Relaxed surfaces of LuBi2Cu3O3Se3 (Pmmn)

Miller indices refer to the conventional cell with roughly a = 11.6 Å, b = 3.9 Å, c = 9.0 Å. A slab's termination, or an adsorbate's site, needn't be the most stable one. Unless it was free, the lattice is the bulk crystal's, which may come from another functional.

A (201) slab (12 Bi, 18 Cu, 6 Lu, 18 O and 18 Se atoms), relaxed in r2SCAN:
72
Lattice="3.8684 0 0 0 21.31 0 0 0 29.8922" pbc="T T F"
Bi 2.901 5.998 7.882
Cu 2.901 2.084 8.248
Se 0.967 3.574 8.244
Se 2.901 21.046 8.28
O 0.967 6.993 8.422
O 2.901 17.213 8.526
Bi 0.967 18.285 9.128
Cu 0.967 0.721 9.329
Lu 2.901 15.414 9.735
Se 0.967 13.194 9.752
Se 2.901 9.373 9.898
Cu 2.901 11.778 9.901
O 2.901 6.055 10.035
O 0.967 16.38 10.234
Lu 0.967 7.064 10.578
Cu 2.901 21.247 10.758
Bi 2.901 3.895 10.917
Cu 0.967 10.372 10.964
O 0.967 5 11.604
Se 2.901 18.924 11.594
Se 0.967 1.415 11.762
O 2.901 15.436 11.896
Cu 0.967 20.336 12.325
Cu 2.901 9.587 12.404
Bi 0.967 16.462 12.577
Bi 2.901 13.316 12.864
O 2.901 3.78 13.216
Se 2.901 7.272 13.202
Se 0.967 10.916 13.394
O 0.967 14.404 13.533
Bi 0.967 4.853 13.876
Lu 2.901 1.768 14.12
Cu 2.901 19.122 14.098
Cu 0.967 8.536 14.16
O 0.967 2.659 14.778
Se 0.967 20.545 14.809
O 2.901 13.372 15.115
Se 2.901 16.797 15.084
Cu 2.901 7.496 15.732
Lu 0.967 14.264 15.772
Cu 0.967 18.22 15.795
Bi 2.901 11.178 16.017
O 2.901 1.628 16.359
Se 2.901 5.116 16.498
Se 0.967 8.759 16.69
O 0.967 12.251 16.676
Bi 0.967 2.716 17.028
Bi 2.901 20.88 17.316
Cu 0.967 6.445 17.489
Cu 2.901 17.005 17.567
O 0.967 0.595 17.996
Se 2.901 14.617 18.131
O 2.901 11.031 18.288
Se 0.967 18.418 18.298
Cu 2.901 5.66 18.929
Bi 0.967 12.136 18.976
Cu 0.967 16.095 19.134
Lu 2.901 8.968 19.314
O 2.901 20.962 19.658
O 0.967 9.977 19.858
Cu 0.967 4.253 19.992
Se 0.967 6.659 19.994
Se 2.901 2.837 20.14
Lu 0.967 0.618 20.157
Cu 2.901 15.311 20.563
Bi 2.901 19.056 20.764
O 0.967 20.129 21.366
O 2.901 9.039 21.471
Se 2.901 12.458 21.648
Cu 0.967 13.947 21.644
Se 0.967 16.296 21.612
Bi 0.967 10.034 22.01

A (201) slab (12 Bi, 18 Cu, 6 Lu, 18 O and 18 Se atoms), relaxed in r2SCAN with the first 28 atoms held:
72
Lattice="3.8684 0 0 0 21.31 0 0 0 29.6836" pbc="T T F"
Bi 0.967 16.483 12.307
Cu 2.901 9.596 12.498
Cu 0.967 20.277 12.515
Bi 2.901 13.39 12.707
Se 2.901 7.23 13.225
O 2.901 3.672 13.311
Se 0.967 10.909 13.356
O 0.967 14.445 13.389
Bi 0.967 4.72 14.004
Cu 0.967 8.534 14.144
Cu 2.901 19.197 14.15
Lu 2.901 1.656 14.271
O 0.967 2.582 14.876
Se 2.901 16.779 14.918
O 2.901 13.45 15.016
Se 0.967 20.562 14.974
Lu 0.967 14.376 15.621
Cu 2.901 7.498 15.748
Cu 0.967 18.145 15.743
Bi 2.901 11.312 15.889
O 2.901 1.586 16.504
Se 2.901 5.122 16.536
O 0.967 12.36 16.581
Se 0.967 8.802 16.667
Bi 0.967 2.642 17.185
Cu 0.967 6.435 17.394
Cu 2.901 17.065 17.377
Bi 2.901 20.858 17.586
Bi 2.901 6.172 8.074
Cu 2.901 2.25 8.279
Se 0.967 3.716 8.283
Se 2.901 21.203 8.272
O 2.901 17.572 8.357
Se 0.967 13.636 8.509
O 0.967 7.133 8.718
Cu 0.967 11.251 8.929
Bi 0.967 18.604 9.031
Cu 0.967 0.879 9.364
Cu 2.901 12.548 9.393
Lu 2.901 15.703 9.391
Se 2.901 9.887 9.635
O 0.967 16.54 10.007
O 2.901 6.024 10.214
Cu 2.901 21.252 10.76
Lu 0.967 6.856 10.861
Bi 2.901 3.74 11.011
Cu 0.967 10.251 11.095
O 2.901 15.386 11.579
Se 2.901 18.951 11.606
O 0.967 4.835 11.699
Se 0.967 1.348 11.819
Se 2.901 14.729 17.977
O 2.901 11.111 18.137
O 0.967 0.615 18.208
Se 0.967 18.414 18.27
Cu 2.901 5.755 18.934
Bi 0.967 12.23 18.932
Cu 0.967 15.839 19.122
Lu 2.901 9.094 19.251
O 0.967 10.072 19.743
O 2.901 20.948 19.841
Cu 0.967 4.299 20.03
Se 0.967 6.709 19.955
Se 2.901 2.842 20.22
Lu 0.967 0.578 20.37
Bi 2.901 18.927 20.858
Cu 2.901 14.901 21.178
O 2.901 9.221 21.381
Se 2.901 12.516 21.364
Se 0.967 16.231 21.467
O 0.967 20.021 21.471
Bi 0.967 10.267 21.913

A (201) slab (12 Bi, 18 Cu, 6 Lu, 18 O and 18 Se atoms), relaxed in r2SCAN with the first 28 atoms held:
72
Lattice="3.8684 0 0 0 21.31 0 0 0 29.6836" pbc="T T F"
Bi 0.967 16.483 12.307
Cu 2.901 9.596 12.498
Cu 0.967 20.277 12.515
Bi 2.901 13.39 12.707
Se 2.901 7.23 13.225
O 2.901 3.672 13.311
Se 0.967 10.909 13.356
O 0.967 14.445 13.389
Bi 0.967 4.72 14.004
Cu 0.967 8.534 14.144
Cu 2.901 19.197 14.15
Lu 2.901 1.656 14.271
O 0.967 2.582 14.876
Se 2.901 16.779 14.918
O 2.901 13.45 15.016
Se 0.967 20.562 14.974
Lu 0.967 14.376 15.621
Cu 2.901 7.498 15.748
Cu 0.967 18.145 15.743
Bi 2.901 11.312 15.889
O 2.901 1.586 16.504
Se 2.901 5.122 16.536
O 0.967 12.36 16.581
Se 0.967 8.802 16.667
Bi 0.967 2.642 17.185
Cu 0.967 6.435 17.394
Cu 2.901 17.065 17.377
Bi 2.901 20.858 17.586
Bi 2.901 6.164 8.073
Cu 2.901 2.254 8.268
Se 0.967 3.712 8.267
Se 2.901 21.21 8.254
O 2.901 17.571 8.361
Se 0.967 13.629 8.521
O 0.967 7.128 8.715
Cu 0.967 11.242 8.914
Bi 0.967 18.601 9.037
Cu 0.967 0.864 9.352
Cu 2.901 12.535 9.408
Lu 2.901 15.699 9.393
Se 2.901 9.891 9.637
O 0.967 16.537 10.002
O 2.901 6.028 10.212
Cu 2.901 21.256 10.748
Lu 0.967 6.858 10.861
Bi 2.901 3.737 11.018
Cu 0.967 10.262 11.094
O 2.901 15.391 11.581
Se 2.901 18.961 11.6
O 0.967 4.833 11.692
Se 0.967 1.351 11.806
Se 2.901 14.734 17.981
O 2.901 11.119 18.135
O 0.967 0.611 18.199
Se 0.967 18.404 18.251
Cu 2.901 5.765 18.94
Bi 0.967 12.252 18.93
Cu 0.967 15.866 19.147
Lu 2.901 9.123 19.264
O 0.967 10.095 19.747
O 2.901 20.942 19.828
Cu 0.967 4.303 20.024
Se 0.967 6.717 19.956
Se 2.901 2.85 20.196
Lu 0.967 0.548 20.367
Bi 2.901 18.88 20.865
Cu 2.901 14.968 21.066
Se 2.901 12.571 21.345
O 2.901 9.269 21.392
Se 0.967 16.296 21.486
O 0.967 20.002 21.47
Bi 0.967 10.327 21.914

A (302) slab (16 Bi, 24 Cu, 8 Lu, 24 O and 24 Se atoms), relaxed in r2SCAN:
96
Lattice="3.8684 0 0 0 35.4885 0 0 0 25.6398" pbc="T T F"
O 2.901 35.18 7.727
Se 2.901 3.198 7.774
O 2.901 23.005 7.797
O 2.901 11.877 7.904
Se 2.901 15.013 8.001
Se 2.901 26.693 8.13
Cu 2.901 5.55 8.301
Bi 2.901 9.697 8.31
Cu 2.901 17.403 8.349
Cu 2.901 29.053 8.424
Bi 2.901 33.065 8.441
Bi 0.967 0.656 8.493
Se 0.967 18.821 8.506
Bi 0.967 23.997 8.542
Lu 0.967 12.665 8.642
Se 0.967 30.439 8.648
Se 0.967 6.925 8.652
Lu 2.901 21.083 8.764
Cu 0.967 4.066 8.95
O 0.967 10.483 9.116
Cu 0.967 15.953 9.19
O 0.967 33.953 9.238
Cu 0.967 27.609 9.262
O 0.967 21.93 9.389
Cu 2.901 3.026 10.259
O 2.901 9.087 10.451
Cu 2.901 14.921 10.494
Cu 2.901 26.657 10.621
O 2.901 32.747 10.635
O 2.901 20.778 10.909
Se 2.901 0.657 11.026
Lu 2.901 6.897 11.047
Se 2.901 12.511 11.036
Se 2.901 24.221 11.14
Bi 2.901 30.463 11.239
Se 0.967 4.375 11.419
Bi 0.967 9.937 11.415
Lu 0.967 33.517 11.447
Bi 2.901 18.616 11.521
Se 0.967 16.076 11.691
Bi 0.967 21.74 11.756
Se 0.967 27.873 11.829
O 0.967 7.737 11.861
Cu 0.967 1.932 11.983
Cu 0.967 13.657 12.111
Cu 0.967 25.443 12.128
O 0.967 31.438 12.08
O 0.967 19.502 12.377
O 2.901 6.478 13.262
Cu 2.901 0.537 13.512
Cu 2.901 12.323 13.528
O 2.901 30.031 13.56
Cu 2.901 24.048 13.657
O 2.901 18.243 13.779
Se 2.901 33.595 13.811
Bi 2.901 4.24 13.884
Se 2.901 9.904 13.949
Bi 0.967 7.364 14.119
Bi 2.901 16.043 14.225
Se 2.901 21.605 14.221
Lu 2.901 27.952 14.193
Bi 0.967 31.005 14.401
Se 0.967 1.759 14.5
Se 0.967 13.469 14.604
Lu 0.967 19.083 14.593
Se 0.967 25.323 14.613
O 0.967 5.202 14.73
O 0.967 28.722 15.005
Cu 0.967 34.811 15.019
Cu 0.967 11.059 15.146
O 0.967 16.893 15.189
Cu 0.967 22.954 15.381
O 2.901 4.05 16.251
O 2.901 27.516 16.402
Cu 2.901 33.86 16.377
Cu 2.901 10.027 16.45
O 2.901 15.497 16.524
Cu 2.901 21.914 16.689
Lu 0.967 4.897 16.876
Lu 2.901 13.315 16.998
Se 2.901 19.055 16.988
Se 2.901 31.03 16.992
Bi 2.901 1.983 17.097
Se 2.901 7.159 17.134
Bi 2.901 25.324 17.147
Bi 0.967 28.404 17.199
Cu 0.967 32.416 17.216
Cu 0.967 8.577 17.29
Bi 0.967 16.283 17.33
Cu 0.967 20.43 17.338
Se 0.967 34.776 17.51
Se 0.967 10.967 17.639
O 0.967 14.103 17.736
O 0.967 2.975 17.842
Se 0.967 22.782 17.866
O 0.967 26.289 17.912

A (012) slab (16 Bi, 24 Cu, 8 Lu, 24 O and 24 Se atoms), relaxed in r2SCAN:
96
Lattice="11.654 0 0 0 11.8082 0 0 0 25.6356" pbc="T T F"
O 8.74 5.866 7.702
Se 8.74 2.267 7.901
O 1.085 5.587 7.914
O 4.742 5.587 7.914
Se 1.016 2.29 7.993
Se 4.811 2.29 7.993
Cu 0.874 11.704 8.357
Cu 4.953 11.704 8.357
Bi 6.87 4.804 8.504
Bi 10.611 4.804 8.504
Bi 1.027 7.702 8.479
Bi 4.8 7.702 8.479
Cu 8.74 11.766 8.457
Lu 8.74 7.854 8.6
Se 2.913 10.436 8.646
Lu 2.913 4.712 8.723
Se 6.888 10.285 8.659
Se 10.593 10.285 8.659
Cu 2.913 1.225 9.143
Cu 6.789 1.443 9.133
Cu 10.692 1.443 9.133
O 6.787 6.987 9.173
O 10.694 6.987 9.173
O 2.913 6.845 9.38
Cu 8.74 2.349 10.423
Cu 0.999 2.415 10.445
Cu 4.828 2.415 10.445
O 1.017 8.151 10.676
O 4.81 8.151 10.676
O 8.74 8.227 10.694
Se 8.74 4.764 10.962
Se 0.998 4.773 11.158
Se 4.829 4.773 11.158
Bi 1.001 10.395 11.229
Bi 4.826 10.395 11.229
Lu 8.74 10.367 11.302
Lu 2.913 7.335 11.544
Se 6.861 1.069 11.63
Se 10.62 1.069 11.63
Se 2.913 1.172 11.648
Bi 6.795 7.341 11.571
Bi 10.686 7.341 11.571
Cu 6.866 3.485 11.989
Cu 10.615 3.485 11.989
Cu 2.913 3.593 12.129
O 6.812 9.514 12.059
O 10.669 9.514 12.059
O 2.913 9.435 12.166
Cu 8.74 4.875 13.506
O 8.74 10.842 13.47
Cu 1.039 4.984 13.647
Cu 4.788 4.984 13.647
O 0.985 10.763 13.577
O 4.842 10.763 13.577
Se 8.74 7.296 13.988
Se 1.034 7.4 14.005
Se 4.793 7.4 14.005
Bi 0.968 1.128 14.065
Bi 4.859 1.128 14.065
Lu 8.74 1.133 14.091
Lu 2.913 9.91 14.334
Bi 6.828 9.882 14.406
Bi 10.653 9.882 14.406
Se 6.825 3.696 14.477
Se 10.656 3.696 14.477
Se 2.913 3.705 14.674
O 2.913 0.242 14.942
O 6.844 0.318 14.96
O 10.637 0.318 14.96
Cu 2.913 6.119 15.213
Cu 6.826 6.054 15.19
Cu 10.655 6.054 15.19
O 8.74 1.623 16.256
O 0.96 1.481 16.462
O 4.867 1.481 16.462
Cu 0.962 7.026 16.503
Cu 4.865 7.026 16.503
Cu 8.74 7.243 16.492
Lu 8.74 3.757 16.912
Lu 2.913 0.615 17.036
Se 8.74 9.841 16.99
Se 1.061 9.992 16.977
Se 4.766 9.992 16.977
Bi 1.043 3.665 17.132
Bi 4.784 3.665 17.132
Bi 6.854 0.767 17.157
Bi 10.627 0.767 17.157
Cu 2.913 8.511 17.178
Cu 6.701 8.573 17.279
Cu 10.78 8.573 17.279
Se 6.843 6.179 17.643
Se 10.638 6.179 17.643
O 6.912 2.881 17.721
O 10.569 2.881 17.721
Se 2.913 6.202 17.734
O 2.913 2.603 17.934

A (100) slab (4 Bi, 6 Cu, 2 Lu, 6 O and 6 Se atoms), relaxed in r2SCAN:
24
Lattice="3.8684 0 0 0 8.9205 0 0 0 24.9849" pbc="T T F"
Se 2.901 2.76 7.671
O 0.967 8.878 7.688
Bi 2.901 7.786 7.772
Cu 0.967 3.977 8.197
Lu 0.967 1.213 9.443
Se 0.967 6.032 9.442
O 2.901 0.057 9.568
Cu 2.901 4.293 9.674
O 0.967 0.081 11.475
Cu 0.967 4.451 11.455
Bi 2.901 7.726 11.531
Se 2.901 2.861 11.601
Se 0.967 6.06 13.384
Bi 0.967 1.195 13.454
Cu 2.901 4.47 13.53
O 2.901 8.839 13.51
Cu 0.967 4.627 15.311
O 0.967 8.864 15.417
Se 2.901 2.889 15.543
Lu 2.901 7.707 15.542
Cu 2.901 4.944 16.788
Bi 0.967 1.134 17.213
O 2.901 0.042 17.297
Se 0.967 6.16 17.314
